Relaxed crystal structures

Tl3AlF6 (I4/mmm), relaxed in r2SCAN:
{"group": "I4/mmm", "cell": {"a": 6.22, "c": 9.215}, "sites": [["Tl", "2a", 0, 0, 0], ["Tl", "4d", 0, 0.5, 0.25], ["Al", "2b", 0, 0, 0.5], ["F", "4e", 0, 0, 0.2965], ["F", "8j", 0.2126, 0.5, 0]]}

CsTl2AlF6 (I4/mmm), relaxed in r2SCAN:
{"group": "I4/mmm", "cell": {"a": 6.217, "c": 9.51}, "sites": [["Cs", "2a", 0, 0, 0], ["Tl", "4d", 0, 0.5, 0.25], ["Al", "2b", 0, 0, 0.5], ["F", "4e", 0, 0, 0.3045], ["F", "8j", 0.2111, 0.5, 0]]}

Tl2SiXeF6 (I4/mmm), relaxed in r2SCAN:
{"group": "I4/mmm", "cell": {"a": 6.309, "c": 9.732}, "sites": [["Xe", "2a", 0, 0, 0], ["Tl", "4d", 0, 0.5, 0.25], ["Si", "2b", 0, 0, 0.5], ["F", "4e", 0, 0, 0.3252], ["F", "8j", 0.2311, 0.5, 0]]}

Tl2SiKrF6 (I4/mmm), relaxed in r2SCAN:
{"group": "I4/mmm", "cell": {"a": 6.232, "c": 9.612}, "sites": [["Kr", "2a", 0, 0, 0], ["Tl", "4d", 0, 0.5, 0.25], ["Si", "2b", 0, 0, 0.5], ["F", "4e", 0, 0, 0.3226], ["F", "8j", 0.2283, 0.5, 0]]}

ArTl2SiF6 (I4/mmm), relaxed in r2SCAN:
{"group": "I4/mmm", "cell": {"a": 6.203, "c": 9.54}, "sites": [["Ar", "2a", 0, 0, 0], ["Tl", "4d", 0, 0.5, 0.25], ["Si", "2b", 0, 0, 0.5], ["F", "4e", 0, 0, 0.321], ["F", "8j", 0.2272, 0.5, 0]]}

Cs2NiXeF6 (I4/mmm), no spin, relaxed in r2SCAN:
{"group": "I4/mmm", "cell": {"a": 6.583, "c": 10.225}, "sites": [["Xe", "2a", 0, 0, 0], ["Cs", "4d", 0, 0.5, 0.25], ["Ni", "2b", 0, 0, 0.5], ["F", "4e", 0, 0, 0.3248], ["F", "8j", 0.2301, 0.5, 0]]}

ArTl2PdF6 (I4/mmm), relaxed in r2SCAN:
{"group": "I4/mmm", "cell": {"a": 6.447, "c": 9.719}, "sites": [["Ar", "2a", 0, 0, 0], ["Tl", "4d", 0, 0.5, 0.25], ["Pd", "2b", 0, 0, 0.5], ["F", "4e", 0, 0, 0.3024], ["F", "8j", 0.2033, 0.5, 0]]}

TlIn2AlF6 (I4/mmm), relaxed in r2SCAN:
{"group": "I4/mmm", "cell": {"a": 6.221, "c": 9.035}, "sites": [["Tl", "2a", 0, 0, 0], ["In", "4d", 0, 0.5, 0.25], ["Al", "2b", 0, 0, 0.5], ["F", "4e", 0, 0, 0.2962], ["F", "8j", 0.2107, 0.5, 0]]}
